Relaxed surfaces of PtTe2 (P-3m1)

Miller indices refer to the conventional cell with roughly a = 4.0 Å, c = 5.2 Å. A slab's termination, or an adsorbate's site, needn't be the most stable one. Unless it was free, the lattice is the bulk crystal's, which may come from another functional.

A (0001) slab with CO added as an adsorbate (COPt6Te12), relaxed in RPBE with the first 9 atoms held:
20
Lattice="0 6.9995 0 -6.0618 3.4998 0 0 0 22.331" pbc="T T F"
Te -2.021 1.167 4.067
Te -4.041 4.666 4.067
Te 0 4.666 4.067
Pt 0 0 5.466
Pt -2.021 3.5 5.466
Pt -4.041 7 5.466
Te -4.041 2.333 6.866
Te 0 2.333 6.866
Te -2.021 5.833 6.866
Te -2.438 1.407 12.689
Te -4.458 4.907 12.689
Te -0.418 4.907 12.687
Pt -2.437 3.741 14.087
Pt -4.459 7.241 14.087
Pt -0.417 7.24 14.087
Te -4.458 2.574 15.486
Te -0.417 2.573 15.486
Te -2.439 6.074 15.486
O -0.515 4.964 19.955
C -5.628 7.916 20.268
